Relaxed structures from a DFT study of C on S's site in free-standing monolayer GeS (puckered)

They can include metastable forms and reference structures, such as a clean host or a free molecule. Learned potentials proposed many of the starting structures, and made any amorphous part.

A slab (CGe50S49, charge +2), relaxed in r2SCAN+rVV10:
100
Lattice="17.6653 0 0 0 23.0312 0 0 0 19" pbc="T T F"
Ge 7.038 0.038 8.144
Ge 3.539 0.088 8.074
S 1.88 3.227 8.138
Ge 17.632 4.613 8.14
Ge 3.701 4.781 8.066
Ge 10.651 8.99 8.14
Ge 0.034 9.164 8.135
Ge 3.57 9.175 8.115
Ge 7.114 9.174 8.139
Ge 3.554 13.712 8.063
Ge 7.1 13.709 8.074
Ge 10.621 13.715 8.082
Ge 14.122 13.688 8.085
Ge 17.658 13.69 8.075
Ge 3.494 18.319 8.062
Ge 14.135 18.326 8.071
Ge 17.644 18.263 8.055
Ge 7.046 18.419 8.084
Ge 10.586 18.414 8.099
Ge 10.568 0.037 8.163
Ge 14 0.114 8.192
Ge 7.082 4.561 8.164
Ge 14.153 9.057 8.153
Ge 10.514 4.622 8.274
S 15.836 21.471 8.326
S 5.29 2.983 8.424
Ge 13.974 4.962 8.407
S 1.795 7.544 8.421
S 1.781 12.113 8.4
S 5.327 12.112 8.399
S 8.871 12.098 8.408
S 12.363 12.091 8.429
S 15.89 12.082 8.405
S 1.749 16.695 8.372
S 15.877 16.701 8.38
S 5.286 16.786 8.395
S 8.814 16.819 8.408
S 12.358 16.788 8.403
S 1.681 21.443 8.434
S 5.231 21.45 8.392
S 12.348 21.439 8.447
S 8.813 21.462 8.447
S 8.826 2.944 8.529
S 12.477 7.278 8.487
S 8.844 7.492 8.487
S 15.95 7.534 8.516
S 5.348 7.592 8.461
S 12.426 3.147 8.567
S 16.426 2.478 8.672
Ge 17.596 22.709 8.721
C 17.553 1.349 9.571
S 3.346 0.726 10.331
Ge 1.555 2.377 10.351
S 3.573 5.293 10.411
S 10.656 9.721 10.409
S 14.139 9.783 10.436
S 0.037 9.851 10.437
S 3.556 9.854 10.425
S 7.103 9.853 10.447
S 3.545 14.423 10.376
S 7.078 14.445 10.375
S 14.117 14.415 10.391
S 17.656 14.395 10.39
S 10.596 14.47 10.381
S 17.629 19 10.402
S 3.487 19.07 10.387
S 10.582 19.111 10.413
S 14.133 19.083 10.405
S 7.015 19.152 10.395
S 14.111 0.616 10.53
S 6.973 0.669 10.465
S 10.606 0.713 10.487
S 7.055 5.249 10.479
S 0.049 5.252 10.451
S 10.578 5.238 10.605
Ge 5.189 2.307 10.732
S 14.225 5.237 10.7
Ge 1.814 6.888 10.739
Ge 8.904 11.399 10.715
Ge 12.373 11.389 10.735
Ge 15.902 11.423 10.721
Ge 1.798 11.473 10.728
Ge 5.322 11.47 10.724
Ge 1.76 15.991 10.694
Ge 5.303 16.033 10.703
Ge 12.368 16.042 10.712
Ge 15.887 15.991 10.704
Ge 8.828 16.07 10.707
Ge 5.248 20.747 10.7
Ge 8.807 20.726 10.748
Ge 12.333 20.709 10.748
Ge 8.766 2.264 10.833
Ge 5.321 6.9 10.779
Ge 8.791 6.871 10.83
Ge 16.019 6.914 10.844
Ge 15.886 20.561 10.789
Ge 16.034 1.965 10.945
Ge 12.357 2.32 10.86
Ge 12.361 6.833 10.881
Ge 1.728 20.532 10.85

A slab (CGe50S49, charge +2), relaxed in r2SCAN+rVV10:
100
Lattice="17.6653 0 0 0 23.0312 0 0 0 19" pbc="T T F"
S 1.877 3.377 7.826
Ge 17.553 4.737 8.014
Ge 17.55 22.798 7.991
Ge 3.803 4.9 8.052
Ge 3.452 22.873 8.096
Ge 7.163 4.624 8.237
Ge 14.08 22.89 8.255
Ge 7.01 23.021 8.307
Ge 10.579 22.978 8.33
S 5.326 3.053 8.38
Ge 10.537 4.683 8.401
Ge 3.571 9.25 8.43
S 16.376 2.617 8.526
Ge 10.671 9.067 8.468
Ge 14.173 9.106 8.494
Ge 0.019 9.228 8.453
Ge 7.117 9.244 8.47
Ge 3.549 13.74 8.506
Ge 7.103 13.713 8.534
Ge 14.116 13.724 8.548
Ge 17.649 13.733 8.519
Ge 3.508 18.297 8.465
Ge 14.106 18.342 8.51
Ge 17.635 18.293 8.464
Ge 7.033 18.351 8.491
Ge 10.561 18.364 8.509
S 8.86 2.979 8.607
Ge 13.98 4.96 8.554
S 1.793 7.595 8.617
Ge 10.623 13.717 8.554
S 12.422 3.186 8.653
S 12.489 7.326 8.725
S 5.341 7.632 8.698
S 8.852 7.556 8.729
S 12.317 21.337 8.695
S 15.858 21.327 8.705
S 1.678 21.397 8.657
S 5.21 21.426 8.691
S 8.773 21.435 8.714
S 15.969 7.549 8.773
S 1.772 12.137 8.813
S 5.319 12.118 8.821
S 8.872 12.083 8.838
S 15.886 12.111 8.837
S 1.745 16.706 8.808
S 5.285 16.735 8.844
S 15.867 16.726 8.835
S 12.375 12.095 8.877
S 8.796 16.766 8.867
S 12.334 16.77 8.868
C 17.422 1.423 9.393
Ge 1.483 2.236 9.719
S 3.201 0.966 10.349
S 0.11 5.046 10.374
S 3.551 5.181 10.411
S 14.146 0.687 10.522
S 10.612 0.748 10.612
S 6.923 0.798 10.574
S 7.06 5.211 10.587
Ge 5.213 2.514 10.701
S 10.587 5.237 10.758
Ge 1.796 6.745 10.848
S 10.665 9.669 10.774
S 14.161 9.722 10.806
S 0.042 9.807 10.777
S 3.541 9.803 10.764
S 7.088 9.797 10.805
S 3.532 14.413 10.821
S 7.072 14.4 10.842
S 17.653 14.413 10.831
S 3.469 19.114 10.752
S 14.112 19.119 10.807
S 17.643 19.075 10.757
S 6.997 19.177 10.773
S 10.543 19.158 10.793
Ge 16.06 2.052 10.873
Ge 8.799 2.326 10.924
Ge 12.404 2.323 10.946
S 14.233 5.187 10.859
S 10.588 14.435 10.854
S 14.117 14.431 10.852
Ge 16.092 6.734 11.029
Ge 5.294 6.8 10.956
Ge 8.795 6.843 11.037
Ge 1.703 20.694 11.018
Ge 5.211 20.745 11.036
Ge 12.332 20.749 11.045
Ge 12.377 6.815 11.093
Ge 8.9 11.34 11.123
Ge 1.793 11.434 11.114
Ge 5.306 11.418 11.12
Ge 15.913 11.379 11.124
Ge 1.758 16.017 11.129
Ge 15.891 20.69 11.05
Ge 8.779 20.781 11.05
Ge 12.392 11.329 11.156
Ge 5.3 16.011 11.151
Ge 8.816 16.035 11.17
Ge 12.35 16.046 11.174
Ge 15.888 16.029 11.151

A slab (CGe50S49, charge +2), relaxed in r2SCAN+rVV10:
100
Lattice="17.6653 0 0 0 23.0312 0 0 0 19" pbc="T T F"
S 15.854 3.307 7.837
Ge 0.186 4.892 7.946
Ge 13.914 4.875 7.993
Ge 7.047 4.573 8.122
Ge 10.471 4.628 8.076
Ge 3.664 4.704 8.05
Ge 14.116 22.874 8.098
S 1.83 3.16 8.155
Ge 3.576 23.011 8.172
Ge 7.076 22.98 8.213
Ge 10.618 23.014 8.221
S 12.33 3.063 8.252
Ge 0.013 9.221 8.325
Ge 14.102 9.231 8.34
S 8.801 2.943 8.409
S 5.293 2.955 8.392
Ge 3.54 9.215 8.366
Ge 7.072 9.237 8.374
Ge 10.568 9.22 8.371
Ge 7.081 18.386 8.442
S 15.887 7.598 8.514
Ge 0.005 13.733 8.507
Ge 3.546 13.741 8.502
Ge 7.068 13.749 8.496
Ge 14.125 13.737 8.504
Ge 10.594 13.754 8.499
Ge 0.005 18.236 8.478
Ge 3.521 18.299 8.462
Ge 14.157 18.265 8.485
Ge 10.627 18.357 8.457
S 1.759 7.566 8.573
S 5.311 7.616 8.591
S 8.819 7.585 8.594
S 12.345 7.589 8.586
S 1.752 21.331 8.644
S 5.283 21.371 8.579
S 8.88 21.413 8.614
S 15.918 21.301 8.685
S 12.424 21.39 8.659
S 1.777 12.136 8.794
S 5.307 12.134 8.801
S 8.833 12.149 8.804
S 12.354 12.139 8.795
S 15.895 12.13 8.784
S 1.776 16.687 8.833
S 12.374 16.736 8.826
S 15.904 16.673 8.836
S 5.315 16.779 8.817
S 8.85 16.8 8.831
Ge 0.023 22.592 9.069
Ge 16.06 1.973 9.533
C 0.054 1.193 9.846
S 17.616 5.113 10.303
S 14.143 5.163 10.336
S 3.425 0.757 10.39
S 14.287 0.973 10.353
Ge 1.613 2.372 10.43
S 3.54 5.209 10.407
S 10.587 5.176 10.425
S 7.034 0.718 10.484
S 10.677 0.83 10.466
S 7.045 5.201 10.456
Ge 12.318 2.601 10.582
Ge 5.238 2.346 10.723
Ge 8.79 2.356 10.749
S 3.526 9.756 10.708
S 7.071 9.782 10.722
S 10.592 9.77 10.712
S 14.127 9.757 10.682
S 17.661 9.754 10.669
S 7.081 19.224 10.717
S 10.634 19.191 10.742
Ge 1.741 6.728 10.828
Ge 12.359 6.764 10.84
Ge 15.906 6.775 10.752
S 0.008 14.383 10.838
S 3.558 14.419 10.825
S 10.594 14.442 10.818
S 14.125 14.395 10.833
S 7.075 14.457 10.809
S 0.01 19.032 10.806
S 14.133 19.048 10.799
S 3.555 19.107 10.757
Ge 5.29 6.813 10.859
Ge 8.806 6.788 10.855
Ge 5.3 20.82 10.935
Ge 12.411 20.737 11.024
Ge 8.859 20.833 10.962
Ge 1.76 11.353 11.075
Ge 5.293 11.366 11.09
Ge 8.834 11.383 11.094
Ge 12.364 11.362 11.078
Ge 15.898 11.351 11.064
Ge 5.309 16.047 11.136
Ge 12.371 16.015 11.149
Ge 8.839 16.059 11.141
Ge 1.793 20.608 11.109
Ge 15.89 20.567 11.138
Ge 1.776 15.985 11.156
Ge 15.902 15.97 11.163

A slab (CGe50S49, charge +2, net moment 2 μB), relaxed in r2SCAN+rVV10:
100
Lattice="17.6653 0 0 0 23.0312 0 0 0 19" pbc="T T F"
Ge 0.001 4.806 7.877
S 1.822 3.159 7.985
S 15.844 3.159 7.987
Ge 3.688 4.732 7.964
Ge 13.978 4.732 7.965
Ge 7.114 4.582 8.082
Ge 10.553 4.582 8.082
Ge 3.564 23.004 8.17
Ge 7.067 23.006 8.233
Ge 10.601 23.006 8.233
Ge 14.103 23.004 8.171
S 5.314 2.979 8.323
S 12.353 2.979 8.324
Ge 0.001 9.205 8.282
Ge 3.546 9.208 8.305
Ge 7.079 9.222 8.323
Ge 10.587 9.222 8.323
Ge 14.121 9.208 8.305
S 8.833 2.936 8.417
Ge 3.516 18.302 8.447
Ge 14.152 18.302 8.447
Ge 7.058 18.39 8.437
Ge 10.61 18.39 8.437
S 1.766 7.564 8.507
S 5.311 7.591 8.542
S 8.833 7.583 8.542
S 12.355 7.591 8.542
S 15.901 7.564 8.507
Ge 0.001 13.74 8.462
Ge 3.543 13.745 8.46
Ge 14.125 13.745 8.46
Ge 7.07 13.754 8.457
Ge 10.597 13.754 8.457
Ge 0.001 18.262 8.453
S 5.254 21.415 8.635
S 8.834 21.416 8.628
S 12.413 21.416 8.635
S 1.773 12.137 8.741
S 15.894 12.137 8.741
S 1.752 21.372 8.67
S 15.915 21.372 8.671
S 5.308 12.139 8.752
S 8.833 12.148 8.76
S 12.359 12.139 8.752
S 1.767 16.701 8.803
S 15.9 16.701 8.803
S 5.302 16.772 8.793
S 8.834 16.817 8.803
S 12.365 16.772 8.793
Ge 0.001 22.662 9.035
C 0.001 1.211 9.913
Ge 1.618 2.266 10.082
Ge 16.05 2.267 10.084
S 0.001 5.082 10.25
S 3.521 5.164 10.315
S 14.145 5.165 10.315
S 3.412 0.864 10.419
S 14.255 0.865 10.419
S 7.063 5.202 10.413
S 10.604 5.202 10.413
S 7.016 0.774 10.497
S 10.651 0.774 10.497
S 0.001 9.755 10.62
S 3.529 9.755 10.644
S 14.138 9.755 10.644
Ge 5.296 2.473 10.666
Ge 12.371 2.473 10.666
Ge 1.747 6.727 10.746
Ge 15.92 6.728 10.745
S 7.07 9.772 10.667
S 10.597 9.772 10.667
S 7.053 19.203 10.723
S 10.615 19.203 10.723
Ge 8.834 2.365 10.763
Ge 5.286 6.783 10.801
Ge 8.833 6.807 10.81
Ge 12.38 6.784 10.801
S 0.001 14.389 10.794
S 3.547 14.411 10.785
S 14.12 14.411 10.785
S 7.073 14.451 10.773
S 10.594 14.451 10.773
S 0.001 19.057 10.781
S 3.536 19.092 10.754
S 14.131 19.092 10.754
Ge 1.763 11.353 11.019
Ge 5.295 11.361 11.035
Ge 8.833 11.377 11.047
Ge 12.372 11.361 11.035
Ge 15.904 11.353 11.019
Ge 5.277 20.777 10.985
Ge 8.834 20.823 10.97
Ge 12.391 20.776 10.986
Ge 1.769 15.982 11.123
Ge 5.3 16.031 11.109
Ge 12.367 16.031 11.109
Ge 15.898 15.982 11.123
Ge 8.834 16.059 11.108
Ge 1.782 20.611 11.112
Ge 15.885 20.611 11.113

A slab (CGe50S49), relaxed in r2SCAN+rVV10:
100
Lattice="17.6653 0 0 0 23.0312 0 0 0 19" pbc="T T F"
Ge 0.001 4.591 8.121
Ge 7.06 4.531 8.186
Ge 10.607 4.531 8.187
Ge 3.552 4.598 8.16
Ge 14.115 4.598 8.161
Ge 0.001 9.174 8.239
Ge 3.542 9.178 8.245
Ge 7.078 9.177 8.249
Ge 10.59 9.177 8.249
Ge 14.126 9.177 8.246
Ge 14.15 18.35 8.24
Ge 3.516 18.35 8.239
Ge 7.064 18.385 8.219
Ge 10.603 18.385 8.22
Ge 3.558 23.021 8.167
Ge 7.066 22.979 8.165
Ge 10.602 22.979 8.165
Ge 14.109 23.021 8.169
Ge 0.001 13.759 8.28
Ge 3.535 13.763 8.272
Ge 7.065 13.777 8.263
Ge 10.602 13.777 8.264
Ge 14.132 13.763 8.273
Ge 0.001 18.333 8.254
S 1.79 3.016 8.429
S 15.877 3.016 8.43
S 5.29 21.357 8.449
S 5.284 2.934 8.469
S 8.834 2.924 8.476
S 12.383 2.934 8.47
S 1.773 7.571 8.524
S 5.312 7.577 8.531
S 8.834 7.557 8.534
S 12.355 7.577 8.533
S 15.895 7.571 8.525
S 5.292 16.776 8.547
S 8.834 16.78 8.541
S 12.375 16.775 8.548
S 1.738 21.384 8.508
S 8.834 21.37 8.473
S 12.378 21.357 8.451
S 15.928 21.384 8.51
S 1.77 12.159 8.578
S 5.305 12.166 8.575
S 8.834 12.18 8.574
S 12.362 12.166 8.576
S 15.897 12.159 8.579
S 1.763 16.738 8.569
S 15.904 16.738 8.57
Ge 0.001 22.797 8.856
C 0.001 1.071 10.11
S 3.493 0.606 10.434
S 14.174 0.606 10.436
S 0.001 5.222 10.442
S 7.048 0.633 10.462
S 10.62 0.633 10.463
S 3.542 5.241 10.475
S 7.062 5.214 10.49
S 10.605 5.214 10.491
S 14.126 5.241 10.476
S 3.535 19.088 10.533
S 7.061 19.111 10.506
S 10.606 19.111 10.507
S 14.132 19.088 10.534
S 0.001 9.841 10.553
S 3.539 9.845 10.558
S 14.128 9.845 10.559
S 7.075 9.856 10.559
S 10.592 9.856 10.56
S 0.001 14.452 10.587
S 3.541 14.466 10.575
S 7.067 14.493 10.562
S 10.6 14.493 10.562
S 14.126 14.466 10.576
S 0.001 19.072 10.558
Ge 1.587 2.147 10.679
Ge 16.081 2.147 10.679
Ge 5.241 2.23 10.766
Ge 8.834 2.229 10.773
Ge 12.427 2.23 10.767
Ge 1.761 6.819 10.81
Ge 5.302 6.831 10.82
Ge 8.834 6.809 10.819
Ge 12.365 6.831 10.821
Ge 15.907 6.819 10.811
Ge 8.833 16.105 10.848
Ge 5.3 20.735 10.769
Ge 8.833 20.722 10.786
Ge 12.366 20.734 10.771
Ge 1.769 11.441 10.876
Ge 15.899 11.441 10.876
Ge 5.304 11.451 10.874
Ge 8.834 11.464 10.874
Ge 12.363 11.451 10.875
Ge 1.769 16.058 10.879
Ge 5.298 16.09 10.858
Ge 12.369 16.089 10.859
Ge 15.899 16.057 10.879
Ge 1.777 20.666 10.857
Ge 15.89 20.665 10.858

A slab (CGe50S49), relaxed in r2SCAN+rVV10:
100
Lattice="17.6653 0 0 0 23.0312 0 0 0 19" pbc="T T F"
Ge 7.09 4.62 8.045
Ge 17.636 4.432 8.088
Ge 14.149 4.543 8.066
Ge 3.529 4.554 8.081
Ge 10.599 4.614 8.051
Ge 17.66 9.136 8.108
Ge 3.499 9.159 8.102
Ge 7.047 9.205 8.088
Ge 10.626 9.206 8.091
Ge 14.161 9.158 8.101
Ge 10.607 13.78 8.148
Ge 3.506 13.781 8.164
Ge 7.047 13.777 8.153
Ge 14.151 13.789 8.165
Ge 17.662 13.783 8.176
Ge 7.068 18.341 8.214
Ge 10.576 18.34 8.204
Ge 7.116 22.907 8.161
Ge 10.561 22.895 8.154
Ge 3.75 22.962 8.192
Ge 13.876 22.973 8.187
S 15.83 2.88 8.318
Ge 3.524 18.403 8.277
Ge 14.138 18.405 8.285
Ge 17.651 18.449 8.255
S 1.827 2.885 8.404
S 5.354 2.999 8.375
S 8.839 3.002 8.354
S 12.327 2.992 8.38
S 1.754 7.531 8.4
S 15.905 7.531 8.402
S 5.288 7.578 8.379
S 8.837 7.62 8.364
S 12.378 7.58 8.387
S 5.272 12.176 8.439
S 8.828 12.176 8.424
S 12.385 12.183 8.438
S 1.753 12.17 8.451
S 15.905 12.176 8.451
S 8.819 16.714 8.492
S 1.733 16.83 8.547
S 5.269 16.767 8.497
S 12.383 16.771 8.479
S 15.921 16.816 8.55
S 12.274 21.237 8.494
S 5.388 21.276 8.528
S 8.831 21.293 8.519
S 1.877 21.485 8.594
S 15.84 21.698 8.748
C 16.652 0.005 9.528
Ge 0.774 0.118 9.703
S 7.132 0.692 10.414
S 10.561 0.695 10.41
S 3.538 5.234 10.377
S 14.13 5.224 10.382
S 17.655 5.163 10.377
S 7.085 5.318 10.35
S 10.59 5.313 10.355
S 3.519 9.835 10.413
S 14.141 9.843 10.413
S 17.662 9.832 10.419
S 7.057 9.863 10.403
S 10.606 9.868 10.405
S 13.855 0.649 10.458
S 3.787 0.706 10.472
Ge 15.971 1.657 10.471
S 7.046 14.426 10.469
S 10.609 14.436 10.461
S 17.662 14.446 10.494
S 3.507 14.458 10.481
S 14.144 14.464 10.481
S 7.08 18.993 10.537
S 10.567 18.981 10.526
S 3.569 19.024 10.597
S 14.087 19.018 10.593
S 17.644 19.215 10.553
Ge 1.877 2.115 10.689
Ge 8.85 2.318 10.663
Ge 5.453 2.369 10.694
Ge 12.259 2.377 10.701
Ge 1.728 6.79 10.693
Ge 15.915 6.788 10.701
Ge 5.287 6.874 10.678
Ge 8.841 6.928 10.667
Ge 12.394 6.864 10.688
Ge 1.754 11.43 10.745
Ge 5.276 11.446 10.734
Ge 15.905 11.435 10.745
Ge 8.83 11.463 10.722
Ge 12.384 11.453 10.734
Ge 5.289 16.038 10.797
Ge 8.825 16.019 10.791
Ge 1.746 16.05 10.831
Ge 12.365 16.053 10.785
Ge 15.908 16.051 10.833
Ge 5.36 20.634 10.843
Ge 8.833 20.61 10.83
Ge 12.301 20.619 10.817
Ge 1.84 20.659 10.909
Ge 15.791 20.719 10.955

A slab (CGe50S49, charge +1, net moment 1 μB), relaxed in r2SCAN+rVV10:
100
Lattice="17.6653 0 0 0 23.0312 0 0 0 19" pbc="T T F"
Ge 0.084 4.692 8.015
Ge 14.025 4.699 8.047
S 15.863 3.107 8.121
Ge 3.593 4.625 8.101
Ge 10.542 4.568 8.125
Ge 14.108 23.004 8.148
Ge 3.569 0.002 8.18
Ge 7.049 4.544 8.152
Ge 7.071 22.988 8.189
Ge 10.605 23.006 8.194
S 1.805 3.051 8.326
Ge 0.004 9.189 8.263
Ge 3.537 9.191 8.28
Ge 7.072 9.201 8.281
Ge 10.582 9.189 8.286
Ge 14.115 9.193 8.27
Ge 7.067 13.762 8.348
Ge 10.598 13.763 8.349
Ge 0 18.292 8.332
Ge 3.517 18.33 8.317
Ge 14.151 18.31 8.322
Ge 7.072 18.392 8.305
Ge 10.617 18.377 8.309
S 5.286 2.934 8.438
S 8.815 2.929 8.447
S 12.355 2.975 8.363
Ge 0.002 13.744 8.361
Ge 14.128 13.748 8.357
Ge 3.538 13.751 8.355
S 1.764 7.565 8.529
S 5.309 7.589 8.536
S 8.825 7.566 8.539
S 12.352 7.573 8.54
S 15.89 7.572 8.507
S 5.285 21.373 8.506
S 8.855 21.395 8.535
S 12.407 21.4 8.547
S 5.302 16.781 8.648
S 1.74 21.377 8.567
S 15.914 21.375 8.569
S 1.772 12.146 8.657
S 15.896 12.143 8.653
S 5.305 12.152 8.657
S 8.833 12.163 8.658
S 12.358 12.151 8.656
S 1.766 16.72 8.667
S 15.904 16.71 8.666
S 8.843 16.796 8.652
S 12.374 16.757 8.652
Ge 0.005 22.719 8.931
C 0.036 1.117 10.036
Ge 16.068 2.138 10.178
S 3.466 0.669 10.435
S 14.216 0.778 10.427
S 3.539 5.227 10.43
S 10.592 5.2 10.447
S 14.137 5.181 10.383
S 17.637 5.161 10.359
S 7.043 0.672 10.48
S 10.644 0.722 10.475
S 7.052 5.211 10.465
Ge 1.606 2.241 10.606
S 3.532 9.804 10.608
S 7.071 9.82 10.61
S 10.592 9.812 10.61
S 14.127 9.803 10.596
S 17.662 9.8 10.59
S -0.001 19.062 10.646
S 3.539 19.099 10.613
S 10.623 19.147 10.6
S 14.134 19.071 10.626
S 7.069 19.159 10.59
Ge 12.365 2.41 10.686
S 0.003 14.423 10.679
S 3.547 14.447 10.667
S 14.125 14.434 10.671
S 7.071 14.479 10.652
S 10.597 14.47 10.657
Ge 5.241 2.284 10.755
Ge 8.811 2.292 10.767
Ge 1.747 6.774 10.798
Ge 5.294 6.828 10.818
Ge 8.819 6.806 10.816
Ge 12.368 6.789 10.809
Ge 15.901 6.784 10.767
Ge 5.299 20.769 10.839
Ge 1.763 11.4 10.948
Ge 12.362 11.408 10.947
Ge 15.897 11.4 10.944
Ge 12.388 20.731 10.877
Ge 8.844 20.768 10.86
Ge 5.299 11.411 10.952
Ge 8.832 11.424 10.953
Ge 1.77 16.027 10.983
Ge 15.899 16.018 10.985
Ge 5.302 16.072 10.963
Ge 8.837 16.085 10.96
Ge 12.369 16.055 10.969
Ge 1.783 20.642 10.959
Ge 15.886 20.623 10.962

A slab (CGe50S49, charge +1, net moment 1 μB), relaxed in r2SCAN+rVV10:
100
Lattice="17.6653 0 0 0 23.0312 0 0 0 19" pbc="T T F"
Ge 3.466 22.889 8.048
Ge 17.591 22.909 7.958
S 1.867 3.275 8.05
Ge 3.72 4.821 8.127
Ge 17.588 4.647 8.162
Ge 14.091 22.914 8.18
Ge 7.017 22.992 8.221
Ge 10.583 22.977 8.244
Ge 7.116 4.606 8.252
Ge 3.513 18.319 8.322
Ge 7.048 18.35 8.345
Ge 17.644 18.31 8.3
S 5.311 3.029 8.425
Ge 10.535 4.656 8.381
Ge 10.665 9.055 8.397
Ge 14.164 9.11 8.419
Ge 0.025 9.211 8.395
Ge 3.567 9.23 8.375
Ge 7.11 9.221 8.405
Ge 7.101 13.73 8.416
Ge 10.621 13.736 8.428
Ge 14.123 13.737 8.421
Ge 17.655 13.745 8.399
Ge 3.551 13.752 8.393
Ge 10.572 18.358 8.359
Ge 14.116 18.355 8.354
Ge 14 4.906 8.544
S 15.869 21.341 8.529
S 1.684 21.376 8.527
S 5.247 21.37 8.537
S 8.844 2.973 8.582
S 12.424 3.153 8.639
S 1.796 7.593 8.618
S 12.317 21.333 8.556
S 8.795 21.409 8.586
S 16.4 2.57 8.702
S 12.478 7.342 8.679
S 8.85 7.545 8.688
S 5.339 7.624 8.667
S 15.952 7.564 8.729
S 5.321 12.135 8.714
S 8.871 12.107 8.725
S 15.891 12.125 8.721
S 1.775 12.15 8.708
S 1.753 16.714 8.657
S 5.29 16.742 8.691
S 15.872 16.732 8.677
S 8.809 16.752 8.705
S 12.349 16.768 8.71
S 12.373 12.118 8.752
C 17.436 1.29 9.501
Ge 1.479 2.2 10.072
S 3.313 0.771 10.295
S 14.114 0.591 10.479
S 6.952 0.705 10.508
S 10.605 0.699 10.541
S 0.077 5.167 10.502
S 3.556 5.218 10.487
S 7.061 5.222 10.59
S 3.481 19.108 10.605
S 7.018 19.14 10.626
S 10.559 19.12 10.642
S 14.128 19.128 10.645
S 17.645 19.079 10.582
Ge 5.175 2.349 10.718
S 10.586 5.226 10.726
S 10.661 9.719 10.688
S 0.036 9.848 10.706
S 3.548 9.85 10.696
S 7.094 9.835 10.724
S 14.15 9.778 10.718
S 3.535 14.447 10.696
S 7.075 14.433 10.715
S 17.656 14.446 10.699
S 10.597 14.463 10.722
S 14.124 14.457 10.716
S 14.22 5.2 10.835
Ge 12.416 2.245 10.913
Ge 8.784 2.26 10.877
Ge 1.808 6.809 10.885
Ge 5.301 6.826 10.941
Ge 1.711 20.71 10.852
Ge 5.235 20.733 10.87
Ge 8.796 20.74 10.909
Ge 12.336 20.732 10.894
Ge 15.909 20.719 10.852
Ge 16.09 1.855 10.981
Ge 8.796 6.84 10.998
Ge 12.373 6.808 11.042
Ge 16.047 6.817 11.013
Ge 8.9 11.384 11.014
Ge 12.383 11.382 11.038
Ge 15.908 11.425 11.016
Ge 1.793 11.474 11.015
Ge 5.316 11.46 11.019
Ge 1.76 16.06 10.975
Ge 5.303 16.051 10.999
Ge 8.824 16.068 11.012
Ge 12.361 16.076 11.016
Ge 15.892 16.068 10.992

A slab (CGe50S49, charge +1, net moment 1 μB), relaxed in r2SCAN+rVV10:
100
Lattice="17.6653 0 0 0 23.0312 0 0 0 19" pbc="T T F"
Ge 3.501 4.476 8.148
Ge 7.084 4.63 8.057
Ge 10.58 4.636 8.053
Ge 14.122 4.576 8.124
Ge 3.486 9.104 8.081
Ge 14.164 9.109 8.071
Ge 17.661 9.074 8.089
Ge 7.025 9.156 8.057
Ge 10.619 9.172 8.057
Ge 3.507 13.744 8.088
Ge 14.147 13.743 8.081
Ge 17.663 13.737 8.091
Ge 7.041 13.755 8.082
Ge 10.603 13.751 8.075
Ge 10.586 18.359 8.131
Ge 14.158 18.382 8.146
Ge 17.655 18.406 8.13
Ge 7.133 22.933 8.126
Ge 10.553 22.926 8.111
Ge 3.792 0.013 8.192
Ge 13.862 0.012 8.184
Ge 17.659 4.43 8.17
Ge 3.506 18.415 8.183
Ge 7.064 18.368 8.151
S 15.831 2.906 8.303
S 8.825 7.585 8.347
S 5.351 2.982 8.404
S 8.832 3.011 8.358
S 12.323 3.009 8.38
S 1.752 7.468 8.423
S 5.267 7.514 8.371
S 12.374 7.54 8.378
S 15.903 7.468 8.415
S 1.754 12.132 8.392
S 5.275 12.146 8.386
S 12.375 12.146 8.378
S 15.904 12.134 8.388
S 8.819 12.154 8.373
S 8.821 16.742 8.422
S 5.253 16.803 8.439
S 12.397 16.784 8.403
S 15.923 16.789 8.433
S 12.293 21.283 8.442
S 1.753 2.769 8.501
S 1.74 16.816 8.451
S 5.383 21.316 8.484
S 8.839 21.307 8.472
S 1.85 21.609 8.502
S 15.88 21.818 8.726
C 16.651 0.148 9.452
Ge 0.823 0.225 9.666
S 7.148 0.678 10.402
S 10.565 0.696 10.384
S 17.644 5.137 10.444
S 3.522 5.175 10.422
S 14.118 5.208 10.429
S 7.08 5.307 10.368
S 10.578 5.313 10.365
S 3.517 9.817 10.381
S 7.045 9.834 10.367
S 10.598 9.847 10.367
S 14.137 9.823 10.373
S 17.659 9.809 10.385
S 3.506 14.444 10.404
S 7.042 14.442 10.396
S 10.61 14.441 10.386
S 14.145 14.443 10.397
S 17.661 14.43 10.411
S 17.654 19.183 10.445
S 3.814 0.697 10.519
S 13.847 0.671 10.465
Ge 15.923 1.742 10.468
S 7.072 19.011 10.482
S 10.592 18.997 10.461
S 3.522 19.092 10.519
S 14.132 19.058 10.473
Ge 8.855 2.315 10.668
Ge 5.494 2.361 10.733
Ge 12.23 2.395 10.708
Ge 1.733 6.77 10.728
Ge 5.274 6.85 10.682
Ge 15.903 6.787 10.729
Ge 8.831 6.936 10.664
Ge 12.374 6.871 10.696
Ge 1.751 11.415 10.697
Ge 5.274 11.431 10.69
Ge 8.819 11.442 10.676
Ge 12.378 11.438 10.683
Ge 15.902 11.418 10.694
Ge 1.745 16.03 10.748
Ge 5.277 16.034 10.737
Ge 8.827 16.03 10.722
Ge 12.376 16.039 10.71
Ge 15.907 16.028 10.734
Ge 1.933 2.107 10.841
Ge 8.842 20.616 10.788
Ge 12.311 20.644 10.759
Ge 1.801 20.676 10.814
Ge 5.364 20.665 10.799
Ge 15.82 20.641 10.947
